Relaxed structures: P6/mmm La10Si8O3(10-10) on Im-3m W(110)

2 cells of La10Si8O3(10-10) on 15 of W(110), with [0001] along [001]; the film is strained by +2.1% and +1.6% in the plane and −1.3% along its normal. The learned potential PET-MAD placed the film on the substrate, for up to three pairs of terminations. DFT then relaxed up to 6 Å on each side of the interface, with the rest of the substrate held and the rest of the film rigid, and the same atoms of each slab alone.

The interface (40 La, 12 O, 32 Si and 90 W atoms), relaxed in r2SCAN+rVV10:
174
Lattice="5.4713 7.7376 0 -6.3832 10.3168 0 0 0 43.2" pbc="T T F"
W 0.913 1.292 6.52
W 0.001 3.871 6.52
W 2.736 3.872 6.52
W -3.647 6.451 6.52
W -0.911 6.451 6.52
W 1.825 6.451 6.52
W 4.56 6.451 6.52
W -4.559 9.03 6.52
W -1.823 9.03 6.52
W 0.913 9.03 6.52
W 3.648 9.03 6.52
W -2.735 11.609 6.52
W 0.001 11.609 6.52
W 2.736 11.609 6.52
W -0.911 14.188 6.52
W 0.001 0.001 8.671
W -0.911 2.58 8.671
W 1.825 2.581 8.671
W -1.823 5.16 8.671
W 0.913 5.16 8.671
W 3.649 5.16 8.671
W -2.734 7.739 8.671
W 0.001 7.739 8.671
W 2.737 7.739 8.671
W -3.646 10.318 8.671
W -0.911 10.318 8.671
W 1.825 10.318 8.671
W -1.823 12.897 8.671
W 0.913 12.897 8.671
W 0.001 15.476 8.671
W 0.912 1.29 10.899
W 0 3.869 10.899
W 2.736 3.869 10.899
W -3.648 6.448 10.899
W -0.912 6.448 10.899
W 1.824 6.448 10.899
W 4.559 6.448 10.899
W -4.559 9.027 10.899
W -1.824 9.027 10.899
W 0.912 9.027 10.899
W 3.647 9.027 10.899
W -2.736 11.606 10.899
W 0 11.606 10.899
W 2.736 11.606 10.899
W -0.912 14.185 10.899
W 1.818 2.584 13.137
W -1.822 5.152 13.13
W 0.916 5.154 13.141
W -2.743 7.735 13.12
W 0.001 7.736 13.139
W 2.742 7.735 13.143
W 5.461 7.742 13.139
W -3.661 10.326 13.14
W -0.912 10.326 13.12
W 1.83 10.315 13.13
W -1.83 12.898 13.131
W 0.917 12.893 13.128
W -0.006 15.479 13.13
W -0.908 2.577 13.156
W 3.644 5.16 13.155
W -3.653 6.44 15.335
W -0.889 6.444 15.338
W -1.854 9.049 15.337
W 0.926 9.005 15.336
W 0.006 11.613 15.337
W 0.895 1.302 15.417
W -0.002 3.876 15.389
W 2.734 3.88 15.382
W 1.835 6.438 15.43
W 4.55 6.443 15.382
W 3.639 9.026 15.392
W -4.587 9.066 15.359
W -2.78 11.618 15.361
W 2.745 11.598 15.373
W -0.9 14.176 15.362
W -2.741 7.809 17.411
W -0.978 10.295 17.416
W -1.792 5.193 17.546
W -0.071 7.787 17.546
W 1.799 10.27 17.549
W -1.798 12.856 17.543
W 0.044 15.462 17.543
W 1.799 2.609 17.574
W 5.433 7.752 17.572
W 0.977 12.85 17.619
W -2.645 15.407 17.639
W -0.975 2.623 17.687
W 0.95 5.213 17.682
W 2.7 7.676 17.68
W -3.707 10.352 17.816
Si 0.57 1.53 19.52
Si 2.638 11.673 19.487
Si -0.483 13.881 19.501
Si 2.661 5.838 19.807
Si 0.714 7.213 19.819
La -2.939 6.999 20.14
La -0.29 10.756 20.15
La -3.214 13.02 20.417
La -0.595 16.741 20.411
La -0.055 4.323 20.613
La 3.191 8.917 20.592
Si -3.158 9.96 21.289
La -0.597 8.163 22.617
La 2.042 12.103 22.69
La 3.391 5.328 22.83
O -2.458 6.576 22.77
O 0.271 10.458 22.757
La -5.463 11.586 22.807
O -3.777 13.358 22.969
O -1.097 17.143 22.968
La -4.387 8.028 23.579
La -1.742 11.771 23.579
Si -1.312 2.861 24.222
Si 1.392 6.754 24.415
La 1.854 3.498 25.435
La -1.556 5.953 25.437
La 4.59 7.367 25.435
Si -2.063 9.202 25.371
La 1.18 9.822 25.437
Si -4.026 10.57 25.369
Si 0.673 13.071 25.371
Si -1.29 14.439 25.369
La -1.215 2.79 27.406
O 0.142 4.732 27.417
La 1.521 6.659 27.406
La -4.41 7.95 27.411
Si -1.05 8.499 27.409
O 2.877 8.601 27.417
Si -5.041 11.267 27.412
La -1.674 11.819 27.411
Si 1.686 12.368 27.409
Si -2.305 15.135 27.412
La 1.845 3.504 29.385
La -1.553 5.947 29.384
La 4.58 7.373 29.385
La 1.183 9.816 29.384
Si -4.026 10.569 29.45
Si -1.29 14.438 29.45
Si -2.065 9.2 29.451
Si 0.671 13.069 29.451
Si -1.218 2.79 30.555
Si 1.518 6.659 30.555
La -4.41 7.949 31.347
La -1.674 11.818 31.347
O -2.134 6.338 32.085
La -0.762 8.272 32.085
O 0.602 10.207 32.085
La -5.319 11.492 32.09
La 1.973 12.14 32.085
O -3.965 13.435 32.09
La -2.584 15.36 32.09
O -1.23 17.304 32.09
La 0.153 4.724 32.811
La 2.889 8.593 32.811
Si -3.046 9.88 33.629
Si -0.31 13.748 33.629
Si -0.246 2.098 34.736
Si 2.49 5.967 34.736
Si 0.543 7.341 34.731
Si 3.278 11.21 34.731
La -2.735 6.765 34.851
La 0.001 10.634 34.851
La -3.347 13.001 34.851
La -0.611 16.87 34.851
O -4.412 7.943 36.269
O -1.676 11.812 36.269
La 0.153 4.725 36.625
La 2.889 8.594 36.625
Si 0.696 1.438 36.759
Si 3.432 5.307 36.759
Si -0.399 8.009 36.753
La -3.035 9.886 36.797
Si 2.337 11.878 36.753
La -0.299 13.755 36.797

The strained slab of P6/mmm La10Si8O3(10-10) alone (40 La, 12 O and 32 Si atoms), relaxed in r2SCAN+rVV10:
84
Lattice="5.4713 7.7376 0 -6.3832 10.3168 0 0 0 30.24" pbc="T T F"
Si -0.275 2.124 6.806
Si 2.461 5.993 6.806
La -2.716 6.755 6.763
Si 0.516 7.362 6.814
La 0.02 10.624 6.763
Si 3.252 11.231 6.814
La -3.432 13.051 6.761
La -0.696 16.92 6.761
Si -3.073 9.903 7.557
Si -0.337 13.772 7.557
La 0.12 4.743 8.495
La 2.856 8.612 8.495
O -2.419 6.543 9.156
O 0.317 10.412 9.156
O -3.73 13.265 9.159
O -0.995 17.134 9.159
La -0.787 8.292 9.359
La -5.36 11.514 9.36
La 1.949 12.161 9.359
La -2.624 15.383 9.36
La -4.44 7.968 10.065
La -1.705 11.837 10.065
Si -1.248 2.81 10.928
Si 1.487 6.678 10.928
Si -2.09 9.219 12.026
Si -4.053 10.587 12.023
Si 0.645 13.088 12.026
Si -1.318 14.456 12.023
La 1.827 3.515 12.089
La -1.584 5.97 12.092
La 4.562 7.384 12.089
La 1.152 9.839 12.092
La -1.242 2.807 14.061
O 0.114 4.749 14.071
La 1.494 6.676 14.061
La -4.437 7.967 14.066
Si -1.078 8.516 14.064
O 2.85 8.618 14.071
Si -5.068 11.283 14.067
La -1.702 11.836 14.066
Si 1.658 12.385 14.064
Si -2.332 15.152 14.067
La 1.817 3.521 16.04
La -1.58 5.964 16.039
La 4.553 7.39 16.04
La 1.155 9.833 16.039
Si -2.092 9.217 16.106
Si -4.053 10.586 16.105
Si 0.643 13.086 16.106
Si -1.318 14.455 16.105
Si -1.245 2.807 17.209
Si 1.491 6.676 17.209
La -4.437 7.966 18.001
La -1.702 11.835 18.001
O -2.162 6.355 18.74
La -0.79 8.289 18.74
O 0.574 10.224 18.74
La -5.347 11.508 18.745
La 1.946 12.157 18.74
O -3.993 13.452 18.744
La -2.611 15.377 18.745
O -1.257 17.321 18.744
La 0.126 4.741 19.465
La 2.862 8.61 19.465
Si -3.073 9.897 20.284
Si -0.338 13.765 20.284
Si -0.273 2.115 21.39
Si 2.463 5.983 21.39
Si 0.515 7.358 21.386
Si 3.251 11.227 21.386
La -2.762 6.782 21.505
La -0.026 10.651 21.505
La -3.374 13.018 21.506
La -0.638 16.887 21.506
O -4.439 7.96 22.924
O -1.704 11.829 22.924
La 0.126 4.742 23.279
La 2.862 8.611 23.279
Si 0.668 1.455 23.413
Si 3.404 5.324 23.413
Si -0.426 8.026 23.407
Si 2.31 11.895 23.407
La -3.062 9.903 23.452
La -0.327 13.772 23.452

The interface (40 La, 12 O, 32 Si and 90 W atoms), relaxed in r2SCAN+rVV10:
174
Lattice="5.4713 7.7376 0 -6.3832 10.3168 0 0 0 43.2" pbc="T T F"
W 0.913 1.292 6.568
W 0.001 3.871 6.568
W 2.736 3.872 6.568
W -3.647 6.451 6.568
W -0.911 6.451 6.568
W 1.825 6.451 6.568
W 4.56 6.451 6.568
W -4.559 9.03 6.568
W -1.823 9.03 6.568
W 0.913 9.03 6.568
W 3.648 9.03 6.568
W -2.735 11.609 6.568
W 0.001 11.609 6.568
W 2.736 11.609 6.568
W -0.911 14.188 6.568
W 0.001 0.001 8.719
W -0.911 2.58 8.719
W 1.825 2.581 8.719
W -1.823 5.16 8.719
W 0.913 5.16 8.719
W 3.649 5.16 8.719
W -2.734 7.739 8.719
W 0.001 7.739 8.719
W 2.737 7.739 8.719
W -3.646 10.318 8.719
W -0.911 10.318 8.719
W 1.825 10.318 8.719
W -1.823 12.897 8.719
W 0.913 12.897 8.719
W 0.001 15.476 8.719
W 0.912 1.29 10.947
W 0 3.869 10.947
W 2.736 3.869 10.947
W -3.648 6.448 10.947
W -0.912 6.448 10.947
W 1.824 6.448 10.947
W 4.559 6.448 10.947
W -4.559 9.027 10.947
W -1.824 9.027 10.947
W 0.912 9.027 10.947
W 3.647 9.027 10.947
W -2.736 11.606 10.947
W 0 11.606 10.947
W 2.736 11.606 10.947
W -0.912 14.185 10.947
W 0 0.001 13.181
W -0.914 2.575 13.181
W 1.816 2.58 13.193
W -1.825 5.156 13.186
W 0.915 5.161 13.181
W 3.641 5.154 13.181
W -2.737 7.737 13.175
W -0.002 7.739 13.194
W 2.74 7.733 13.194
W -3.649 10.317 13.192
W -0.914 10.314 13.179
W 1.822 10.314 13.193
W -1.825 12.892 13.194
W 0.911 12.894 13.175
W -0.001 15.474 13.186
W 0.907 1.295 15.418
W -0.018 3.877 15.419
W 2.719 3.864 15.418
W -3.648 6.449 15.412
W 1.832 6.448 15.419
W -0.907 6.452 15.406
W -4.559 9.035 15.408
W -1.837 9.011 15.415
W 3.648 9.014 15.418
W 0.006 11.614 15.41
W 2.731 11.591 15.406
W -0.926 14.178 15.404
W -1.813 16.749 15.421
W 0.935 9.007 15.459
W -2.763 11.623 15.458
W -0.913 10.317 17.49
W 0.862 12.831 17.534
W -0.927 2.601 17.59
W -1.9 5.209 17.628
W 0.874 5.157 17.6
W -2.695 7.797 17.564
W 0.072 15.425 17.631
W -2.711 15.468 17.593
W -0.905 18.021 17.601
W 1.765 2.609 17.673
W 0.037 7.714 17.704
W 2.779 7.689 17.675
W -3.682 10.342 17.708
W 1.847 10.28 17.712
W -1.872 12.907 17.707
Si -0.674 4.307 19.606
Si -1.201 16.275 19.607
Si 1.577 8.505 19.817
Si -3.458 12.057 19.815
La -3.716 6.345 20.141
La -0.957 10.258 20.159
La -0.563 1.255 20.31
La 2.27 5.061 20.312
O -2.377 8.25 20.876
O 0.431 12.221 20.948
La -3.982 9.486 21.947
Si -0.144 3.877 21.98
La -0.682 7.152 21.958
Si 2.568 7.731 22.046
La 2.021 10.996 22.042
Si -4.517 12.745 22.042
La -1.255 13.322 22.03
Si -1.774 16.643 21.98
Si -0.978 10.235 23.312
Si -3.706 6.376 23.375
La -0.51 1.208 23.982
La 2.218 5.08 23.98
La -1.427 4.756 24.729
O -0.073 6.7 24.728
La 1.308 8.625 24.729
O -4.625 9.92 24.724
O 2.662 10.569 24.728
La -3.254 11.853 24.724
O -1.89 13.789 24.724
La -0.518 15.722 24.724
La -2.34 8.308 25.462
La 0.396 12.177 25.462
Si 0.851 3.151 26.257
Si 3.587 7.019 26.257
Si -2.73 5.691 27.363
La 0.512 6.311 27.43
Si 0.005 9.56 27.363
La 3.248 10.18 27.43
La -5.196 10.304 27.427
Si -1.958 10.928 27.361
La -2.461 14.173 27.427
Si 0.778 14.797 27.361
O -0.526 1.221 29.409
La 0.854 3.148 29.398
Si -1.717 4.988 29.401
O 2.21 5.09 29.409
La 3.589 7.016 29.398
La -2.341 8.308 29.403
Si 1.018 8.857 29.401
Si -2.972 11.624 29.404
La 0.394 12.177 29.403
Si -0.237 15.493 29.404
Si -2.732 5.689 31.444
La 0.515 6.305 31.376
Si 0.004 9.558 31.444
La 3.251 10.174 31.376
La -5.206 10.31 31.377
Si -1.958 10.927 31.442
La -2.47 14.178 31.377
Si 0.778 14.796 31.442
Si 0.841 3.149 32.531
Si 3.577 7.018 32.531
La -2.345 8.308 33.36
La 0.391 12.177 33.36
La -1.384 4.727 34.042
La 1.351 8.596 34.042
La -3.316 11.889 34.036
La -0.58 15.758 34.036
O -0.251 6.828 34.288
O -4.456 9.796 34.29
O 2.485 10.697 34.288
O -1.721 13.664 34.29
La -0.517 1.212 35.02
La 2.218 5.081 35.02
Si -3.714 6.368 35.797
Si -0.978 10.237 35.797
La -0.623 7.084 36.598
La -4.078 9.525 36.603
La 2.113 10.953 36.598
La -1.343 13.393 36.603
Si -0.122 3.832 36.657
Si 2.614 7.701 36.657
Si -4.556 12.767 36.678
Si -1.821 16.635 36.678

The strained slab of P6/mmm La10Si8O3(10-10) alone (40 La, 12 O and 32 Si atoms), relaxed in r2SCAN+rVV10:
84
Lattice="5.4713 7.7376 0 -6.3832 10.3168 0 0 0 30.24" pbc="T T F"
La -3.73 6.346 6.728
La -0.994 10.215 6.728
La -0.54 1.19 6.939
Si -1.14 4.519 6.866
La 2.196 5.058 6.939
Si 1.596 8.388 6.866
Si -3.586 12.042 6.864
Si -0.851 15.911 6.864
O -2.364 8.28 7.324
O 0.372 12.149 7.323
La -0.705 7.106 8.717
La -4.023 9.456 8.713
La 2.031 10.974 8.718
La -1.288 13.326 8.714
Si -0.148 3.806 8.859
Si 2.587 7.675 8.859
Si -4.578 12.755 8.856
Si -1.842 16.623 8.856
Si -3.731 6.346 9.985
Si -0.995 10.215 9.985
La -0.536 1.185 10.787
La 2.2 5.054 10.787
La -1.448 4.731 11.504
O -0.095 6.675 11.504
La 1.287 8.6 11.504
O -4.647 9.894 11.499
O 2.641 10.543 11.504
La -3.275 11.828 11.499
O -1.911 13.763 11.499
La -0.539 15.697 11.499
La -2.361 8.283 12.238
La 0.374 12.151 12.238
Si 0.83 3.125 13.032
Si 3.566 6.994 13.032
Si -2.752 5.666 14.139
Si -0.016 9.535 14.139
Si -1.979 10.902 14.136
Si 0.757 14.771 14.136
La 0.491 6.285 14.205
La 3.227 10.154 14.205
La -5.218 10.278 14.202
La -2.482 14.147 14.202
O -0.547 1.196 16.184
La 0.832 3.122 16.174
Si -1.739 4.962 16.177
O 2.189 5.064 16.184
La 3.568 6.991 16.174
La -2.363 8.282 16.179
Si 0.997 8.831 16.177
Si -2.994 11.599 16.18
La 0.373 12.151 16.179
Si -0.258 15.467 16.18
Si -2.753 5.664 18.219
La 0.494 6.28 18.152
Si -0.018 9.532 18.219
La 3.23 10.148 18.152
La -5.227 10.284 18.153
Si -1.979 10.901 18.217
La -2.491 14.153 18.153
Si 0.757 14.77 18.217
Si 0.82 3.123 19.306
Si 3.555 6.992 19.306
La -2.366 8.283 20.135
La 0.369 12.152 20.135
La -1.405 4.702 20.817
La 1.33 8.57 20.817
La -3.337 11.864 20.812
La -0.602 15.732 20.812
O -0.272 6.803 21.063
O -4.478 9.77 21.066
O 2.464 10.671 21.063
O -1.742 13.639 21.066
La -0.539 1.187 21.795
La 2.197 5.055 21.795
Si -3.735 6.342 22.572
Si -1 10.211 22.572
Si -0.143 3.807 23.432
La -0.644 7.058 23.373
Si 2.592 7.675 23.432
La -4.099 9.499 23.378
La 2.091 10.927 23.373
La -1.364 13.368 23.378
Si -4.577 12.741 23.453
Si -1.842 16.61 23.453
